Relaxed point defects in BiInTe3 (P21/m)

Each is one defect in a periodic cell, named by the atoms that it adds and removes. Nearby atoms may have rearranged, and its site needn't be the most stable one. Unless it was free, the lattice is the bulk crystal's, which may come from another functional.

Ge in place of one Bi atom (Bi9GeIn10Te30, charge +1), relaxed in r2SCAN+rVV10:
50
Lattice="-8.1333 8.5592 -0.211 -0.2122 4.2796 11.2129 8.1333 12.8389 0.211" pbc="T T T"
Te -2.081 13.86 0.169
Te -1.984 5.275 0.312
Te 5.924 9.584 0.316
Te 5.97 13.877 0.303
In -3.408 11.592 1.202
In -3.339 7.533 1.313
In -3.644 15.998 1.261
In 4.457 11.752 1.434
In 4.55 15.983 1.559
Te -0.119 11.77 3.604
Te -0.223 16.2 3.636
Te -0.171 7.423 3.671
Te -0.195 3.084 3.795
Te -4.19 11.014 3.819
Te -0.185 20.579 3.763
Te -4.12 8.164 3.911
Te -4.194 15.676 3.896
Te 3.941 11.825 4.105
Te 3.932 16.399 4.165
Bi 1.648 9.602 4.887
Bi 1.592 13.991 4.875
Ge -6.954 9.69 5.032
Bi 1.399 18.313 5.011
Bi 1.4 5.308 5.068
Bi -1.818 11.721 6.197
Bi -1.913 16.042 6.211
Bi -1.858 7.582 6.313
Bi -1.929 20.409 6.314
Bi 6.181 16.102 6.55
Te -4.205 13.782 6.951
Te 3.942 9.589 7.221
Te -4.2 9.656 7.172
Te 3.845 13.963 7.209
Te 3.869 18.327 7.186
Te -0.088 13.892 7.449
Te 0.03 9.687 7.487
Te -0.157 18.197 7.574
Te -0.158 5.417 7.657
Te -0.234 22.53 7.697
In -4.638 13.8 9.642
In -4.578 9.629 9.852
In 3.458 9.571 9.905
In 3.309 13.894 9.88
In 3.348 18.263 9.866
Te -6.072 15.954 10.835
Te 1.907 11.699 11.005
Te -6.045 11.765 11.009
Te 1.871 16.087 10.975
Te 1.944 20.372 11.118
Te -2.124 13.828 11.152

Ge in place of one Bi atom (Bi19GeIn20Te60, charge -1), relaxed in r2SCAN+rVV10:
100
Lattice="8.3455 8.5592 -11.0019 -16.2666 0 -0.422 -8.3455 12.8389 11.0019" pbc="T T T"
In -3.387 7.479 -9.855
In 4.725 7.502 -9.682
Te -8.107 7.594 -7.735
Te -8.104 11.681 -7.738
Te -0.01 7.492 -7.589
Te -0.005 11.774 -7.591
Te -4.077 7.623 -7.238
Te -4.084 11.653 -7.243
Te 4.132 7.498 -7.037
Te 4.127 11.771 -7.039
Bi -6.308 5.453 -6.523
Ge -6.548 9.639 -6.494
Bi -6.309 13.837 -6.53
Bi 1.789 5.385 -6.294
Bi 1.771 9.635 -6.312
Bi 1.79 13.892 -6.29
Bi -9.683 7.526 -5.099
Bi -9.68 11.729 -5.108
Bi -1.68 7.506 -4.959
Bi -1.677 11.743 -4.964
Te -12.052 5.358 -4.376
Te -12.07 9.628 -4.387
Te -12.054 13.91 -4.373
Te -3.928 5.337 -4.158
Te -3.98 9.631 -4.186
Te -3.933 13.909 -4.16
Te -7.922 5.369 -3.857
Te -7.887 9.633 -3.884
Te -7.915 13.892 -3.865
Te 0.173 5.376 -3.665
Te 0.166 9.629 -3.687
Te 0.168 13.883 -3.664
In -12.636 1.066 -1.677
In -12.647 5.339 -1.728
In -12.643 9.631 -1.736
In -12.654 13.916 -1.728
In -12.641 18.191 -1.727
In -4.509 1.069 -1.514
In -4.509 5.35 -1.504
In -4.424 9.623 -1.516
In -4.518 13.904 -1.507
In -4.51 18.19 -1.513
Te -14.122 7.495 -0.588
Te -14.127 11.768 -0.585
Te -14.128 16.054 -0.577
Te -14.114 20.307 -0.56
Te -14.116 3.218 -0.549
Te -5.995 3.209 -0.381
Te -5.965 7.51 -0.38
Te -5.967 11.737 -0.38
Te -5.994 16.049 -0.372
Te -5.991 20.325 -0.375
Te -10.267 9.651 -0.05
Te -10.266 18.197 -0.051
Te -10.271 1.082 -0.005
Te -10.268 5.371 -0.049
Te -10.276 13.924 -0.041
Te -2.144 1.09 0.175
Te -2.135 5.364 0.174
Te -2.096 9.642 0.224
Te -2.139 13.92 0.17
Te -2.139 18.203 0.171
In -11.729 3.245 1.143
In -11.749 7.511 1.091
In -11.756 11.781 1.093
In -11.75 16.063 1.098
In -3.627 3.232 1.317
In -3.611 7.504 1.323
In -3.614 11.778 1.316
In -3.618 16.058 1.314
Te -16.454 7.467 3.216
Te -16.47 11.781 3.234
Te -16.451 16.099 3.222
Te -8.331 7.493 3.44
Te -8.326 11.78 3.446
Te -8.324 16.055 3.434
Te -12.352 7.477 3.739
Te -12.357 11.782 3.74
Te -12.349 16.097 3.742
Te -4.218 7.491 3.968
Te -4.216 11.775 3.964
Te -4.214 16.063 3.963
Bi -14.686 9.621 4.484
Bi -14.682 13.948 4.481
Bi -6.541 9.633 4.716
Bi -6.528 13.925 4.716
Bi -18.057 7.461 5.863
Bi -18.077 11.781 5.885
Bi -18.059 16.076 5.869
Bi -9.935 7.477 6.084
Bi -9.941 11.767 6.085
Bi -9.922 16.054 6.082
Te -20.391 9.63 6.627
Te -20.396 13.927 6.663
Te -12.272 9.628 6.838
Te -12.266 13.918 6.839
Te -16.285 9.627 7.135
Te -16.266 13.928 7.133
Te -8.155 9.628 7.358
Te -8.141 13.905 7.351

Ge in place of one Bi atom (Bi9GeIn10Te30, charge +1), loosely relaxed in HSE06:
50
Lattice="-8.1333 8.5592 -0.211 -0.2122 4.2796 11.2129 8.1333 12.8389 0.211" pbc="T T T"
Te -2.119 13.864 0.182
Te -2.021 5.287 0.337
Te 5.895 9.589 0.343
Te 5.931 13.879 0.351
In -3.411 11.586 1.185
In -3.348 7.555 1.295
In -3.655 16.003 1.284
In 4.438 11.746 1.465
In 4.532 15.99 1.595
Te -0.156 7.435 3.72
Te -0.095 11.782 3.656
Te -0.204 16.212 3.678
Te -0.183 3.096 3.842
Te -4.161 10.986 3.799
Te -0.188 20.596 3.816
Te -4.11 8.215 3.887
Te -4.21 15.696 3.911
Te 3.917 11.841 4.126
Te 3.922 16.403 4.192
Bi 1.64 9.618 4.908
Bi 1.586 14 4.898
Bi 1.38 18.32 5.031
Bi 1.378 5.32 5.098
Ge -6.957 9.699 5.068
Bi -1.812 11.721 6.197
Bi -1.935 16.027 6.185
Bi -1.872 7.579 6.311
Bi -1.94 20.393 6.3
Bi 6.162 16.085 6.533
Te -4.191 13.784 6.933
Te -4.168 9.634 7.15
Te 3.943 9.577 7.207
Te 3.857 13.936 7.192
Te 3.882 18.292 7.181
Te -0.096 13.89 7.413
Te 0.01 9.677 7.455
Te -0.19 18.178 7.536
Te -0.206 5.409 7.629
Te -0.274 22.51 7.669
In -4.62 13.807 9.61
In -4.549 9.618 9.821
In 3.471 9.571 9.882
In 3.342 13.894 9.86
In 3.379 18.255 9.858
Te -6.034 15.95 10.808
Te 1.956 11.701 10.98
Te -5.996 11.759 10.962
Te 1.918 16.079 10.955
Te -2.141 13.839 11.138
Te 1.997 20.369 11.098

Ge in place of one Bi atom (Bi9GeIn10Te30, atomic moments summing to 0.6 μB), relaxed in HSE06:
50
Lattice="-8.1333 8.5592 -0.211 -0.2122 4.2796 11.2129 8.1333 12.8389 0.211" pbc="T T T"
Te -2.102 5.326 0.197
Te -2.126 9.612 0.172
Te -2.161 13.888 0.175
Te 5.955 9.608 0.385
Te 5.971 13.879 0.38
In -3.553 7.462 1.345
In -3.582 11.741 1.342
In -3.629 16.025 1.309
In 4.498 11.751 1.525
In 4.54 16.033 1.526
Te -0.13 3.115 3.71
Te -0.138 7.467 3.666
Te -0.131 11.789 3.674
Te -0.134 16.125 3.682
Te -0.13 20.464 3.722
Te -4.224 7.72 3.967
Te -4.219 11.637 3.984
Te -4.189 15.976 3.959
Te 3.937 11.802 4.17
Te 3.949 16.173 4.163
Ge -6.778 9.652 4.823
Bi 1.597 13.953 4.948
Bi 1.531 5.29 4.963
Bi 1.584 9.624 4.954
Bi 1.576 18.296 4.96
Bi -1.886 7.503 6.184
Bi -1.861 11.758 6.195
Bi -1.827 16.065 6.212
Bi -1.807 20.37 6.238
Bi 6.328 16.022 6.437
Te -4.25 9.618 6.979
Te -4.193 13.866 7.022
Te 3.949 9.597 7.238
Te 3.934 13.905 7.224
Te 3.945 18.194 7.22
Te -0.118 5.355 7.492
Te -0.101 9.628 7.469
Te -0.096 13.91 7.472
Te -0.087 18.204 7.5
Te -0.091 22.475 7.516
In -4.62 9.633 9.669
In -4.682 13.889 9.699
In 3.422 9.611 9.894
In 3.419 13.912 9.883
In 3.425 18.205 9.887
Te -6.102 11.739 10.845
Te -6.138 16.029 10.844
Te 1.968 11.766 11.023
Te 1.965 16.061 11.017
Te 2.003 20.357 11.026

Ge in place of one Bi atom (Bi9GeIn10Te30, charge -1), relaxed in HSE06:
50
Lattice="-8.1333 8.5592 -0.211 -0.2122 4.2796 11.2129 8.1333 12.8389 0.211" pbc="T T T"
Te -2.107 5.321 0.199
Te -2.145 9.615 0.212
Te -2.162 13.896 0.174
Te 5.962 9.618 0.398
Te 5.97 13.885 0.396
In -3.629 16.029 1.311
In -3.574 7.442 1.36
In -3.607 11.766 1.351
In 4.499 11.754 1.539
In 4.527 16.037 1.531
Te -0.099 3.122 3.713
Te -0.151 7.477 3.66
Te -0.155 11.793 3.672
Te -0.135 16.114 3.68
Te -0.107 20.448 3.724
Te -4.271 7.667 3.962
Te -4.259 11.727 3.965
Te -4.206 16.068 3.954
Te 3.93 11.814 4.179
Te 3.946 16.128 4.168
Ge -6.7 9.646 4.783
Bi 1.589 13.946 4.95
Bi 1.599 5.308 4.952
Bi 1.567 9.634 4.952
Bi 1.641 18.285 4.957
Bi -1.915 7.474 6.185
Bi -1.915 11.739 6.199
Bi -1.817 16.054 6.227
Bi -1.765 20.354 6.253
Bi 6.374 15.997 6.455
Te -4.227 9.573 6.999
Te -4.161 13.88 7.063
Te 3.976 9.599 7.245
Te 3.971 13.868 7.24
Te 3.983 18.12 7.256
Te -0.095 5.35 7.493
Te -0.12 9.605 7.472
Te -0.094 13.884 7.484
Te -0.055 18.185 7.517
Te -0.025 22.453 7.514
In -4.628 9.635 9.67
In -4.684 13.902 9.723
In 3.421 9.619 9.89
In 3.428 13.917 9.887
In 3.422 18.205 9.901
Te -6.118 11.739 10.839
Te -6.158 16.045 10.838
Te 1.965 11.772 11.02
Te 1.964 16.055 11.028
Te 1.99 20.357 11.028
